Relaxed point defects in Zr2Co3Ga (P63/mmc)

Each is one defect in a periodic cell, named by the atoms that it adds and removes. Nearby atoms may have rearranged, and its site needn't be the most stable one. Unless it was free, the lattice is the bulk crystal's, which may come from another functional.

Cu in place of one Zr atom (Co24CuGa8Zr15, net moment 0.8 μB), relaxed in r2SCAN:
48
Lattice="-4.9686 0 8.2425 -4.9686 0 -8.2425 4.9686 -8.6059 0" pbc="T T T"
Ga -2.492 -4.29 -8.232
Ga -4.964 -0.013 -8.222
Co -1.288 -7.855 -6.209
Co -2.486 -5.786 -6.204
Co -3.777 -3.559 -6.182
Co -4.964 -1.499 -6.184
Zr 0.005 -5.733 -4.921
Zr -2.472 -1.433 -4.72
Ga 0.005 -8.596 -4.133
Ga -2.47 -4.304 -4.122
Zr -2.433 -7.167 -3.498
Zr -4.963 -2.837 -3.493
Co -1.188 -5.056 -2.05
Co -3.767 -5.046 -2.062
Co -2.485 -2.807 -2.051
Co 0.005 -7.112 -2.046
Co 1.199 -5.057 -2.05
Co -6.255 -0.739 -2.05
Co -3.672 -0.739 -2.05
Co -1.295 -0.737 -2.036
Zr 0.004 -2.867 -0.569
Zr -2.629 -7.081 -0.486
Zr 2.64 -7.08 -0.485
Zr -4.964 -3.037 -0.484
Ga -2.467 -4.291 0.011
Ga -4.964 0 -0.014
Cu -4.963 -5.731 0.511
Zr -7.427 -1.418 0.536
Zr -2.501 -1.417 0.537
Zr 0.005 -5.761 0.552
Co -3.668 -7.857 2.034
Co -2.473 -5.788 2.039
Co -6.159 -3.556 2.036
Co -3.768 -3.557 2.037
Co -1.273 -7.86 2.073
Co 1.284 -7.86 2.073
Co -1.182 -3.559 2.061
Co -4.963 -1.474 2.069
Zr -2.485 -1.433 3.524
Zr 0.005 -5.733 3.563
Ga 0.006 -8.605 4.15
Ga -2.488 -4.304 4.121
Zr -2.524 -7.167 4.745
Zr -4.964 -2.895 4.716
Co 0.005 -7.113 6.191
Co -1.192 -5.046 6.18
Co -2.473 -2.807 6.192
Co -3.663 -0.738 6.206

Cu in place of one Co atom (Co23CuGa8Zr16, net moment 1.5 μB), relaxed in r2SCAN:
48
Lattice="-4.9686 0 8.2425 -4.9686 0 -8.2425 4.9686 -8.6059 0" pbc="T T T"
Ga 0.002 -8.605 -8.237
Co -1.288 -7.855 -6.182
Co -2.484 -5.796 -6.182
Co -3.771 -3.552 -6.182
Co -4.964 -1.494 -6.182
Zr -0.036 -5.738 -4.702
Zr -2.484 -1.451 -4.697
Ga 0.002 -8.605 -4.127
Ga -2.484 -4.303 -4.114
Zr -2.484 -7.177 -3.508
Zr -4.981 -2.87 -3.541
Co 0 -7.113 -2.061
Co -3.779 -5.052 -2.055
Co -1.19 -5.052 -2.055
Co 1.19 -5.052 -2.067
Co -2.484 -2.808 -2.058
Co -6.262 -0.745 -2.057
Co -3.675 -0.745 -2.064
Co -1.293 -0.745 -2.064
Zr 2.484 -7.177 -0.613
Zr -4.956 -2.87 -0.58
Zr -0.013 -2.87 -0.58
Zr -2.484 -7.175 -0.527
Ga -0.002 -8.605 0.005
Ga -2.484 -4.303 0.004
Zr -5.005 -5.738 0.581
Zr 0.036 -5.738 0.581
Zr -7.453 -1.451 0.575
Zr -2.484 -1.424 0.587
Co -3.657 -7.9 2.061
Co -1.312 -7.9 2.061
Co 1.288 -7.855 2.061
Cu -2.484 -5.734 2.061
Co -6.167 -3.552 2.061
Co -3.793 -3.536 2.061
Co -1.175 -3.536 2.061
Co -4.973 -1.494 2.061
Zr 0.036 -5.738 3.54
Zr -2.484 -1.424 3.534
Ga -0.002 -8.605 4.116
Ga -2.484 -4.303 4.117
Zr -2.484 -7.175 4.649
Zr -4.956 -2.87 4.702
Co 0 -7.113 6.182
Co -1.19 -5.052 6.176
Co -2.484 -2.808 6.18
Co -3.675 -0.745 6.185
Ga -2.484 -4.303 8.235

Cu in place of one Ga atom (Co24CuGa7Zr16), relaxed in r2SCAN:
48
Lattice="-4.9686 0 8.2425 -4.9686 0 -8.2425 4.9686 -8.6059 0" pbc="T T T"
Co -1.276 -7.867 -6.19
Co -2.475 -5.799 -6.184
Co -3.778 -3.547 -6.185
Co -4.969 -1.475 -6.191
Zr 0 -5.739 -4.704
Zr -2.489 -1.435 -4.712
Ga -2.488 -4.303 -4.121
Ga -4.969 -0.002 -4.101
Zr -2.489 -7.171 -3.531
Zr -4.969 -2.872 -3.522
Co -3.778 -5.059 -2.058
Co -1.191 -5.049 -2.058
Co 1.191 -5.049 -2.058
Co -2.475 -2.807 -2.059
Co -6.272 -0.744 -2.051
Co -3.665 -0.744 -2.051
Co -1.276 -0.739 -2.053
Co 0 -7.11 -2.05
Zr -2.513 -7.188 -0.566
Zr 2.513 -7.188 -0.566
Zr -4.969 -2.867 -0.557
Zr 0 -2.838 -0.569
Ga -2.484 -4.303 0
Ga 2.484 -4.303 0
Ga -4.969 0 0
Cu 0 0 0
Zr -4.969 -5.768 0.569
Zr 0 -5.739 0.557
Zr -7.482 -1.418 0.566
Zr -2.456 -1.418 0.566
Co -4.969 -1.496 2.05
Co -3.693 -7.867 2.053
Co -1.303 -7.862 2.051
Co 1.303 -7.862 2.051
Co -2.494 -5.799 2.059
Co -6.159 -3.557 2.058
Co -3.778 -3.557 2.058
Co -1.191 -3.547 2.058
Zr 0 -5.734 3.522
Zr -2.479 -1.435 3.531
Ga 0 -8.603 4.101
Ga -2.481 -4.303 4.121
Zr -2.479 -7.171 4.712
Zr -4.969 -2.866 4.704
Co 0 -7.131 6.191
Co -1.191 -5.059 6.185
Co -2.494 -2.807 6.184
Co -3.693 -0.739 6.19

Si in place of one Zr atom (Co24Ga8SiZr15, net moment 0.5 μB), relaxed in r2SCAN:
48
Lattice="-4.9686 0 8.2425 -4.9686 0 -8.2425 4.9686 -8.6059 0" pbc="T T T"
Co -1.264 -7.834 -6.209
Co -2.45 -5.781 -6.203
Co -3.774 -3.564 -6.192
Co -4.964 -1.493 -6.195
Zr 0.005 -5.73 -4.707
Zr -2.473 -1.438 -4.746
Ga 0.005 -8.603 -4.136
Ga -2.472 -4.299 -4.13
Zr -2.463 -7.187 -3.503
Zr -4.964 -2.839 -3.514
Co 0.005 -7.113 -2.052
Co -1.193 -5.065 -2.058
Co 1.203 -5.065 -2.057
Co -3.763 -5.045 -2.061
Co -2.492 -2.804 -2.065
Co -6.255 -0.736 -2.06
Co -3.672 -0.736 -2.06
Co -1.298 -0.73 -2.056
Zr 0.006 -2.877 -0.581
Zr -2.609 -7.089 -0.498
Zr 2.62 -7.088 -0.498
Zr -4.963 -3.013 -0.51
Ga 0.006 -8.604 -0.019
Ga -2.43 -4.268 -0.013
Ga 2.441 -4.268 -0.012
Ga 0.006 -0.061 -0.009
Zr -7.432 -1.421 0.523
Zr -2.494 -1.421 0.523
Zr 0.006 -5.754 0.564
Si -4.963 -5.717 0.792
Co -3.694 -7.834 2.034
Co -2.508 -5.782 2.04
Co -6.149 -3.585 2.034
Co -3.778 -3.585 2.034
Co -4.963 -1.489 2.046
Co -1.283 -7.852 2.054
Co 1.294 -7.852 2.054
Co -1.185 -3.563 2.051
Zr -2.485 -1.439 3.496
Zr 0.004 -5.732 3.561
Ga -2.486 -4.299 4.112
Ga -4.964 -0.004 4.116
Zr -2.496 -7.187 4.741
Zr -4.964 -2.859 4.721
Co 0.006 -7.119 6.19
Co -1.195 -5.045 6.182
Co -2.466 -2.804 6.178
Co -3.66 -0.731 6.187

Si in place of one Co atom (Co23Ga8SiZr16, net moment 1.7 μB), relaxed in r2SCAN:
48
Lattice="-4.9686 0 8.2425 -4.9686 0 -8.2425 4.9686 -8.6059 0" pbc="T T T"
Ga -2.484 -4.301 -8.242
Co -1.289 -7.86 -6.182
Co -2.484 -5.798 -6.182
Co -3.771 -3.549 -6.182
Co -4.959 -1.497 -6.182
Zr -0.011 -5.731 -4.704
Zr -2.484 -1.434 -4.698
Ga 0.003 -8.602 -4.124
Ga -2.484 -4.301 -4.122
Zr -2.484 -7.171 -3.543
Zr -4.982 -2.867 -3.544
Co 0 -7.11 -2.061
Co -3.779 -5.043 -2.066
Co -1.19 -5.043 -2.066
Co 1.19 -5.043 -2.056
Co -2.484 -2.799 -2.075
Co -6.258 -0.742 -2.061
Co -3.679 -0.742 -2.06
Co -1.29 -0.742 -2.06
Zr -2.484 -7.196 -0.586
Zr 2.484 -7.171 -0.578
Zr -4.955 -2.867 -0.577
Zr -0.014 -2.867 -0.577
Ga -4.966 -8.602 0.002
Ga -0.003 -8.602 0.002
Ga -2.484 -4.296 -0.019
Zr -4.979 -5.731 0.583
Zr 0.011 -5.731 0.583
Zr -7.453 -1.434 0.576
Zr -2.484 -1.432 0.589
Co -3.703 -7.875 2.061
Co -1.266 -7.875 2.061
Co 1.289 -7.86 2.061
Si -2.484 -5.846 2.061
Co -3.774 -3.566 2.061
Co -1.195 -3.566 2.061
Co -6.166 -3.549 2.061
Co -4.979 -1.497 2.061
Zr 0.011 -5.731 3.539
Zr -2.484 -1.432 3.532
Ga -0.003 -8.602 4.119
Ga -2.484 -4.296 4.14
Zr -2.484 -7.196 4.707
Zr -4.955 -2.867 4.698
Co 0 -7.11 6.182
Co -1.19 -5.043 6.187
Co -2.484 -2.799 6.196
Co -3.679 -0.742 6.182

Si in place of one Ga atom (Co24Ga7SiZr16), relaxed in r2SCAN:
48
Lattice="-4.9686 0 8.2425 -4.9686 0 -8.2425 4.9686 -8.6059 0" pbc="T T T"
Co -1.283 -7.866 -6.213
Co -2.485 -5.8 -6.183
Co -3.78 -3.555 -6.183
Co -4.969 -1.481 -6.213
Zr 0 -5.733 -4.714
Zr -2.478 -1.435 -4.705
Ga -2.485 -4.303 -4.121
Ga -4.969 -0.001 -4.143
Zr -2.478 -7.171 -3.538
Zr -4.969 -2.866 -3.543
Co 0 -7.115 -2.067
Co -3.78 -5.051 -2.06
Co -1.19 -5.051 -2.06
Co 1.19 -5.051 -2.06
Co -2.485 -2.806 -2.06
Co -6.262 -0.746 -2.066
Co -3.676 -0.746 -2.066
Co -1.283 -0.74 -2.029
Zr -2.498 -7.18 -0.58
Zr 2.498 -7.18 -0.58
Zr -4.969 -2.868 -0.578
Zr 0 -2.852 -0.576
Ga -2.484 -4.303 0
Ga 2.484 -4.303 0
Ga -4.969 0 0
Si 0 0 0
Zr -4.969 -5.754 0.576
Zr 0 -5.738 0.578
Zr -7.466 -1.426 0.58
Zr -2.471 -1.426 0.58
Co -3.685 -7.866 2.029
Co -1.293 -7.859 2.066
Co 1.293 -7.859 2.066
Co -2.484 -5.8 2.06
Co -6.159 -3.555 2.06
Co -3.778 -3.555 2.06
Co -1.189 -3.555 2.06
Co -4.969 -1.491 2.067
Zr 0 -5.74 3.543
Zr -2.49 -1.435 3.538
Ga -2.484 -4.303 4.121
Ga -4.969 0.001 4.143
Zr -2.49 -7.171 4.705
Zr -4.969 -2.873 4.714
Co 0 -7.125 6.213
Co -1.189 -5.051 6.183
Co -2.484 -2.806 6.183
Co -3.685 -0.74 6.213

Sb in place of one Zr atom (Co24Ga8SbZr15, net moment 0.3 μB), relaxed in r2SCAN:
48
Lattice="-4.9686 0 8.2425 -4.9686 0 -8.2425 4.9686 -8.6059 0" pbc="T T T"
Co -1.308 -7.896 -6.185
Co -2.524 -5.79 -6.181
Co -3.777 -3.563 -6.19
Co -4.969 -1.493 -6.191
Zr 0 -5.731 -4.678
Zr -2.476 -1.437 -4.728
Ga 0 -8.602 -4.128
Ga -2.472 -4.3 -4.132
Zr -2.474 -7.185 -3.51
Zr -4.969 -2.851 -3.533
Co 0 -7.116 -2.06
Co -1.197 -5.065 -2.065
Co 1.197 -5.065 -2.065
Co -3.762 -5.041 -2.068
Co -2.499 -2.807 -2.069
Co -6.257 -0.742 -2.065
Co -3.68 -0.742 -2.065
Co -1.304 -0.734 -2.059
Zr 0 -2.88 -0.597
Zr -2.518 -7.146 -0.534
Zr 2.518 -7.146 -0.534
Zr -4.969 -2.911 -0.545
Ga -2.414 -4.261 -0.018
Ga 2.414 -4.261 -0.018
Ga 0 -0.086 -0.015
Ga -4.969 0 -0.017
Zr -7.449 -1.432 0.541
Zr -2.489 -1.432 0.541
Sb -4.969 -5.735 0.649
Zr 0 -5.743 0.576
Co -3.661 -7.896 2.058
Co -1.279 -7.863 2.059
Co 1.279 -7.863 2.059
Co -2.445 -5.79 2.061
Co -1.191 -3.563 2.053
Co -6.182 -3.523 2.055
Co -3.755 -3.523 2.055
Co -4.969 -1.479 2.052
Zr -2.492 -1.437 3.515
Zr 0 -5.738 3.571
Ga -2.497 -4.3 4.111
Ga -4.969 -0.009 4.122
Zr -2.495 -7.185 4.733
Zr -4.969 -2.861 4.719
Co 0 -7.13 6.187
Co -1.207 -5.041 6.175
Co -2.469 -2.807 6.174
Co -3.665 -0.734 6.183

Sb in place of one Co atom (Co23Ga8SbZr16, net moment 1.4 μB), relaxed in r2SCAN:
48
Lattice="-4.9686 0 8.2425 -4.9686 0 -8.2425 4.9686 -8.6059 0" pbc="T T T"
Co -1.287 -7.854 -6.182
Co -2.484 -5.79 -6.182
Co -3.775 -3.56 -6.182
Co -4.977 -1.504 -6.182
Zr -0.054 -5.726 -4.666
Zr -2.484 -1.425 -4.692
Ga -0.005 -8.596 -4.105
Ga -2.484 -4.288 -4.124
Zr -2.484 -7.176 -3.563
Zr -4.975 -2.86 -3.544
Co 0 -7.104 -2.061
Co -3.78 -5.044 -2.083
Co -1.188 -5.044 -2.083
Co -2.484 -2.774 -2.108
Co -6.256 -0.738 -2.065
Co -3.681 -0.738 -2.057
Co -1.287 -0.738 -2.057
Co 1.188 -5.044 -2.038
Zr -2.484 -7.215 -0.642
Zr 2.484 -7.176 -0.558
Zr -4.963 -2.86 -0.578
Zr -0.006 -2.86 -0.578
Ga -2.484 -4.224 -0.105
Ga 0.005 -8.596 -0.016
Ga -7.453 -4.288 0.002
Zr -5.023 -5.726 0.545
Zr 0.054 -5.726 0.545
Zr -7.453 -1.425 0.57
Zr -2.484 -1.421 0.58
Co -3.754 -8.045 2.061
Co -1.215 -8.045 2.061
Co 1.287 -7.854 2.061
Sb -2.484 -5.897 2.061
Co -6.163 -3.56 2.061
Co -3.775 -3.514 2.061
Co -1.193 -3.514 2.061
Co -4.961 -1.504 2.061
Zr -2.484 -1.421 3.541
Zr 0.054 -5.726 3.576
Ga 0.005 -8.596 4.138
Ga -2.484 -4.224 4.226
Zr -4.963 -2.86 4.699
Zr -2.484 -7.215 4.763
Co 0 -7.104 6.182
Co -1.188 -5.044 6.204
Co -2.484 -2.774 6.229
Co -3.681 -0.738 6.178
Ga -0.005 -8.596 8.226

Sb in place of one Ga atom (Co24Ga7SbZr16), relaxed in r2SCAN:
48
Lattice="-4.9686 0 8.2425 -4.9686 0 -8.2425 4.9686 -8.6059 0" pbc="T T T"
Co -2.488 -5.786 -6.176
Co -3.77 -3.565 -6.176
Co -1.319 -7.839 -6.114
Co -4.964 -1.528 -6.115
Zr 0.004 -5.727 -4.679
Zr -2.474 -1.437 -4.684
Ga 0.005 -8.604 -4.107
Ga -2.48 -4.3 -4.12
Zr -2.474 -7.163 -3.554
Zr -4.964 -2.868 -3.549
Co 0.005 -7.11 -2.061
Co -3.77 -5.035 -2.063
Co -1.188 -5.045 -2.063
Co 1.198 -5.044 -2.062
Co -2.488 -2.814 -2.063
Co -1.319 -0.762 -2.124
Co -6.246 -0.749 -2.061
Co -3.68 -0.749 -2.061
Zr -2.429 -7.141 -0.607
Zr 2.441 -7.14 -0.607
Zr -4.963 -2.864 -0.61
Zr 0.006 -2.922 -0.608
Sb -4.963 -8.603 0.003
Ga 0.006 -8.603 0.002
Ga -7.447 -4.3 0.002
Ga -2.479 -4.3 0.001
Zr -4.963 -5.677 0.611
Zr 0.005 -5.734 0.613
Zr -7.398 -1.459 0.611
Zr -2.528 -1.46 0.611
Co -1.277 -7.851 2.065
Co 1.288 -7.851 2.065
Co -3.639 -7.838 2.13
Co -2.47 -5.786 2.066
Co -6.156 -3.555 2.066
Co -3.77 -3.556 2.066
Co -1.187 -3.565 2.066
Co -4.963 -1.49 2.065
Zr 0.004 -5.734 3.552
Zr -2.485 -1.436 3.559
Ga 0.005 -8.603 4.111
Ga -2.48 -4.3 4.123
Zr -2.486 -7.164 4.688
Zr -4.964 -2.874 4.682
Co 0.005 -7.072 6.119
Co -3.64 -0.762 6.118
Co -1.187 -5.035 6.179
Co -2.47 -2.814 6.179

Pb in place of one Zr atom (Co24Ga8PbZr15, net moment 0.4 μB), relaxed in r2SCAN:
48
Lattice="-4.9686 0 8.2425 -4.9686 0 -8.2425 4.9686 -8.6059 0" pbc="T T T"
Co -1.319 -7.907 -6.175
Co -2.541 -5.793 -6.172
Co -3.778 -3.56 -6.186
Co -4.969 -1.495 -6.187
Zr 0 -5.73 -4.692
Zr -2.475 -1.435 -4.72
Ga 0 -8.602 -4.123
Ga -2.473 -4.299 -4.129
Zr -2.471 -7.182 -3.511
Zr -4.969 -2.852 -3.539
Co 0 -7.114 -2.061
Co -1.197 -5.065 -2.064
Co 1.197 -5.065 -2.064
Co -3.762 -5.041 -2.078
Co -2.499 -2.808 -2.067
Co -6.258 -0.744 -2.065
Co -3.679 -0.744 -2.065
Co -1.304 -0.733 -2.057
Zr -4.969 -2.892 -0.559
Zr 0 -2.877 -0.599
Zr -2.501 -7.157 -0.546
Zr 2.501 -7.157 -0.546
Ga -2.419 -4.264 -0.014
Ga 2.419 -4.264 -0.014
Ga 0 -0.08 -0.01
Ga -4.969 0 -0.017
Zr -7.449 -1.433 0.55
Zr -2.488 -1.433 0.55
Pb -4.969 -5.736 0.608
Zr 0 -5.741 0.574
Co -3.65 -7.907 2.067
Co -1.276 -7.867 2.061
Co 1.276 -7.867 2.061
Co -2.428 -5.793 2.071
Co -1.191 -3.56 2.056
Co -6.188 -3.508 2.064
Co -3.75 -3.508 2.064
Co -4.969 -1.476 2.055
Zr -2.494 -1.435 3.523
Zr 0 -5.742 3.563
Ga -2.496 -4.299 4.113
Ga -4.969 -0.01 4.126
Zr -2.497 -7.182 4.731
Zr -4.969 -2.865 4.723
Co 0 -7.13 6.176
Co -1.207 -5.041 6.165
Co -2.469 -2.808 6.176
Co -3.665 -0.733 6.186

Pb in place of one Co atom (Co23Ga8PbZr16, net moment 1.3 μB), relaxed in r2SCAN:
48
Lattice="-4.9686 0 8.2425 -4.9686 0 -8.2425 4.9686 -8.6059 0" pbc="T T T"
Co -1.282 -7.852 -6.182
Co -2.484 -5.786 -6.182
Co -3.772 -3.56 -6.182
Co -4.981 -1.498 -6.182
Zr -0.08 -5.725 -4.657
Zr -2.484 -1.432 -4.685
Ga -0.006 -8.594 -4.1
Ga -2.484 -4.283 -4.12
Zr -2.484 -7.181 -3.564
Zr -4.974 -2.86 -3.542
Co 0 -7.104 -2.061
Co -3.781 -5.043 -2.079
Co -1.187 -5.043 -2.079
Co -2.484 -2.775 -2.105
Co -6.256 -0.74 -2.067
Co -3.681 -0.74 -2.054
Co -1.287 -0.74 -2.054
Co 1.187 -5.043 -2.042
Zr -2.484 -7.221 -0.666
Zr 2.484 -7.181 -0.557
Zr -4.963 -2.86 -0.579
Zr -0.005 -2.86 -0.579
Ga -2.484 -4.219 -0.107
Ga 0.006 -8.594 -0.021
Ga -7.453 -4.283 -0.001
Zr -5.049 -5.725 0.535
Zr 0.08 -5.725 0.535
Zr -7.453 -1.432 0.564
Zr -2.484 -1.414 0.577
Co -3.74 -8.095 2.061
Co -1.228 -8.095 2.061
Co 1.282 -7.852 2.061
Pb -2.484 -5.887 2.061
Co -6.165 -3.56 2.061
Co -3.785 -3.483 2.061
Co -1.184 -3.483 2.061
Co -4.956 -1.498 2.061
Zr -2.484 -1.414 3.544
Zr 0.08 -5.725 3.586
Ga 0.006 -8.594 4.142
Ga -2.484 -4.219 4.228
Zr -4.963 -2.86 4.7
Zr -2.484 -7.221 4.787
Co 0 -7.104 6.182
Co -1.187 -5.043 6.201
Co -2.484 -2.775 6.226
Co -3.681 -0.74 6.175
Ga -0.006 -8.594 8.221

Pb in place of one Ga atom (Co24Ga7PbZr16), relaxed in r2SCAN:
48
Lattice="-4.9686 0 8.2425 -4.9686 0 -8.2425 4.9686 -8.6059 0" pbc="T T T"
Co -2.493 -5.786 -6.176
Co -3.775 -3.57 -6.177
Co -1.335 -7.832 -6.085
Co -4.969 -1.546 -6.085
Zr 0 -5.734 -4.667
Zr -2.485 -1.438 -4.685
Ga -2.484 -4.303 -4.121
Ga -4.969 0 -4.09
Zr -2.485 -7.168 -3.558
Zr -4.969 -2.872 -3.548
Co -1.335 -0.774 -2.158
Co 0 -7.111 -2.058
Co -3.775 -5.036 -2.065
Co -1.194 -5.047 -2.066
Co 1.194 -5.047 -2.066
Co -2.493 -2.82 -2.066
Co -6.253 -0.753 -2.058
Co -3.685 -0.753 -2.058
Zr -2.42 -7.135 -0.613
Zr 2.42 -7.135 -0.613
Zr -4.969 -2.868 -0.619
Zr 0 -2.943 -0.619
Ga -2.484 -4.303 0
Ga 2.484 -4.303 0
Ga -4.969 0 0
Pb 0 0 0
Zr -4.969 -5.663 0.619
Zr 0 -5.738 0.619
Zr -7.389 -1.471 0.613
Zr -2.549 -1.471 0.613
Co -1.284 -7.852 2.058
Co 1.284 -7.852 2.058
Co -2.476 -5.786 2.066
Co -6.162 -3.559 2.066
Co -3.775 -3.559 2.066
Co -1.194 -3.57 2.065
Co -4.969 -1.495 2.058
Co -3.633 -7.832 2.158
Zr 0 -5.733 3.548
Zr -2.484 -1.438 3.558
Ga -2.485 -4.303 4.121
Ga -4.969 0 4.09
Zr -2.484 -7.168 4.685
Zr -4.969 -2.872 4.667
Co 0 -7.06 6.085
Co -3.633 -0.774 6.085
Co -1.194 -5.036 6.177
Co -2.476 -2.82 6.176

La in place of one Zr atom (Co24Ga8LaZr15, net moment 0.3 μB), relaxed in r2SCAN:
48
Lattice="-4.9686 0 8.2425 -4.9686 0 -8.2425 4.9686 -8.6059 0" pbc="T T T"
Co -3.778 -3.549 -6.171
Co -4.964 -1.494 -6.169
Co -1.34 -7.948 -6.142
Co -2.586 -5.794 -6.145
Zr 0.005 -5.733 -4.704
Zr -2.475 -1.43 -4.685
Ga 0.005 -8.601 -4.107
Ga -2.472 -4.298 -4.125
Zr -2.465 -7.169 -3.555
Zr -4.964 -2.858 -3.553
Co 0.005 -7.108 -2.063
Co -3.766 -5.039 -2.087
Co -1.185 -5.047 -2.075
Co 1.196 -5.048 -2.075
Co -2.481 -2.806 -2.071
Co -6.257 -0.747 -2.059
Co -3.67 -0.747 -2.059
Co -1.289 -0.745 -2.074
Zr -2.475 -7.166 -0.607
Zr 2.485 -7.167 -0.607
Zr -4.963 -2.866 -0.599
Zr 0.006 -2.87 -0.587
Ga 0.005 -8.602 -0.018
Ga -2.418 -4.267 -0.003
Ga 2.429 -4.267 -0.003
Ga 0.006 -0.066 -0.006
Zr 0.005 -5.75 0.58
Zr -7.436 -1.422 0.572
Zr -2.49 -1.422 0.572
La -4.963 -5.737 0.692
Co -3.618 -7.948 2.101
Co -1.273 -7.865 2.054
Co 1.284 -7.865 2.054
Co -2.372 -5.794 2.098
Co -6.206 -3.46 2.098
Co -3.721 -3.46 2.098
Co -1.181 -3.549 2.072
Co -4.964 -1.473 2.054
Zr 0.005 -5.739 3.572
Zr -2.485 -1.43 3.557
Ga -2.487 -4.299 4.118
Ga -4.964 -0.004 4.114
Zr -2.494 -7.169 4.687
Zr -4.964 -2.875 4.698
Co 0.005 -7.117 6.152
Co -1.192 -5.04 6.155
Co -2.476 -2.806 6.171
Co -3.669 -0.746 6.168

La in place of one Co atom (Co23Ga8LaZr16, net moment 2.4 μB), relaxed in r2SCAN:
48
Lattice="-4.9686 0 8.2425 -4.9686 0 -8.2425 4.9686 -8.6059 0" pbc="T T T"
Co -1.297 -7.841 -6.182
Co -2.484 -5.77 -6.182
Co -3.785 -3.545 -6.182
Co -5 -1.516 -6.182
Zr -2.484 -1.418 -4.708
Zr -0.1 -5.716 -4.624
Ga -0.002 -8.592 -4.125
Ga -2.484 -4.255 -4.13
Zr -2.484 -7.172 -3.6
Zr -4.967 -2.854 -3.541
Co 0 -7.109 -2.061
Co -3.781 -5.052 -2.113
Co -1.187 -5.052 -2.113
Co -2.484 -2.77 -2.102
Co -6.249 -0.734 -2.066
Co -3.688 -0.734 -2.055
Co -1.28 -0.734 -2.055
Co 1.187 -5.052 -2.009
Zr -2.484 -7.227 -0.697
Zr -4.97 -2.854 -0.581
Zr 0.002 -2.854 -0.581
Zr 2.484 -7.172 -0.521
Ga -2.484 -4.237 -0.136
Ga -4.97 -8.592 0.003
Ga 0.002 -8.592 0.003
Ga -7.453 -4.255 0.009
Zr -5.069 -5.716 0.503
Zr 0.1 -5.716 0.503
Zr -7.453 -1.418 0.586
Zr -2.484 -1.443 0.578
Co -3.778 -7.973 2.061
Co -1.191 -7.973 2.061
Co 1.297 -7.841 2.061
La -2.484 -6.111 2.061
Co -6.152 -3.545 2.061
Co -3.781 -3.536 2.061
Co -1.187 -3.536 2.061
Co -4.938 -1.516 2.061
Zr -2.484 -1.443 3.544
Zr 0.1 -5.716 3.618
Ga 0.002 -8.592 4.118
Ga -2.484 -4.237 4.257
Zr -4.97 -2.854 4.702
Zr -2.484 -7.227 4.818
Co 0 -7.109 6.182
Co -1.187 -5.052 6.234
Co -2.484 -2.77 6.223
Co -3.688 -0.734 6.177

La in place of one Ga atom (Co24Ga7LaZr16), relaxed in r2SCAN:
48
Lattice="-4.9686 0 8.2425 -4.9686 0 -8.2425 4.9686 -8.6059 0" pbc="T T T"
Co -2.488 -5.785 -6.183
Co -3.771 -3.573 -6.184
Co -1.321 -7.836 -6.005
Co -4.969 -1.54 -6.003
Zr 0 -5.744 -4.68
Zr -2.49 -1.431 -4.696
Ga -2.489 -4.303 -4.121
Ga -4.969 -0.006 -4.039
Zr -4.969 -2.87 -3.563
Zr -2.49 -7.175 -3.547
Co -1.321 -0.769 -2.237
Co -3.771 -5.033 -2.058
Co -1.2 -5.04 -2.073
Co 1.2 -5.04 -2.073
Co -2.488 -2.821 -2.06
Co 0 -7.113 -2.048
Co -6.26 -0.753 -2.032
Co -3.677 -0.753 -2.032
Zr -2.376 -7.109 -0.58
Zr 2.376 -7.109 -0.58
Zr 0 -2.997 -0.582
Zr -4.969 -2.866 -0.629
Ga -2.484 -4.303 0
Ga 2.484 -4.303 0
Ga -4.969 0 0
La 0 0 0
Zr 0 -5.74 0.629
Zr -4.969 -5.609 0.582
Zr -7.345 -1.497 0.58
Zr -2.593 -1.497 0.58
Co -1.291 -7.853 2.032
Co 1.291 -7.853 2.032
Co -4.969 -1.493 2.048
Co -2.481 -5.785 2.06
Co -6.168 -3.566 2.073
Co -3.769 -3.566 2.073
Co -1.197 -3.573 2.058
Co -3.648 -7.836 2.237
Zr -2.479 -1.431 3.547
Zr 0 -5.736 3.563
Ga 0 -8.6 4.039
Ga -2.479 -4.303 4.121
Zr -2.479 -7.175 4.696
Zr -4.969 -2.861 4.68
Co 0 -7.066 6.003
Co -3.648 -0.769 6.005
Co -1.197 -5.033 6.184
Co -2.481 -2.821 6.183

Ir in place of one Zr atom (Co24Ga8IrZr15, net moment 1.9 μB), relaxed in r2SCAN:
48
Lattice="-4.9686 0 8.2425 -4.9686 0 -8.2425 4.9686 -8.6059 0" pbc="T T T"
Ga 0.005 -8.599 -8.225
Co -1.299 -7.868 -6.212
Co -2.497 -5.79 -6.203
Co -3.777 -3.562 -6.175
Co -4.964 -1.495 -6.182
Zr 0.006 -5.734 -4.971
Zr -2.469 -1.438 -4.712
Ga 0.006 -8.588 -4.138
Ga -2.458 -4.309 -4.124
Zr -2.436 -7.172 -3.506
Zr -4.963 -2.833 -3.494
Co -3.759 -5.041 -2.082
Co -6.25 -0.736 -2.055
Co -3.677 -0.736 -2.055
Co 0.006 -7.116 -2.049
Co -1.19 -5.058 -2.044
Co 1.2 -5.058 -2.043
Co -2.486 -2.811 -2.047
Co -1.295 -0.738 -2.033
Zr 0.003 -2.865 -0.563
Zr -2.648 -7.067 -0.48
Zr 2.658 -7.067 -0.479
Zr -4.964 -3.056 -0.47
Ga 0.005 -8.604 -0.009
Ga -7.445 -4.297 0.014
Ga -2.483 -4.298 0.014
Ir -4.962 -5.729 0.492
Zr -7.422 -1.412 0.531
Zr -2.505 -1.413 0.532
Zr 0.005 -5.763 0.558
Co -3.657 -7.87 2.032
Co -2.462 -5.791 2.042
Co -6.165 -3.54 2.038
Co -3.764 -3.544 2.039
Co -1.272 -7.859 2.083
Co 1.283 -7.86 2.082
Co -1.184 -3.561 2.067
Co -4.961 -1.469 2.076
Zr -2.487 -1.438 3.532
Zr 0.005 -5.73 3.595
Ga -2.5 -4.308 4.119
Ga -4.963 -0.003 4.155
Zr -2.521 -7.171 4.737
Zr -4.964 -2.895 4.722
Co 0.005 -7.121 6.173
Co -1.2 -5.042 6.162
Co -2.472 -2.811 6.196
Co -3.663 -0.739 6.21
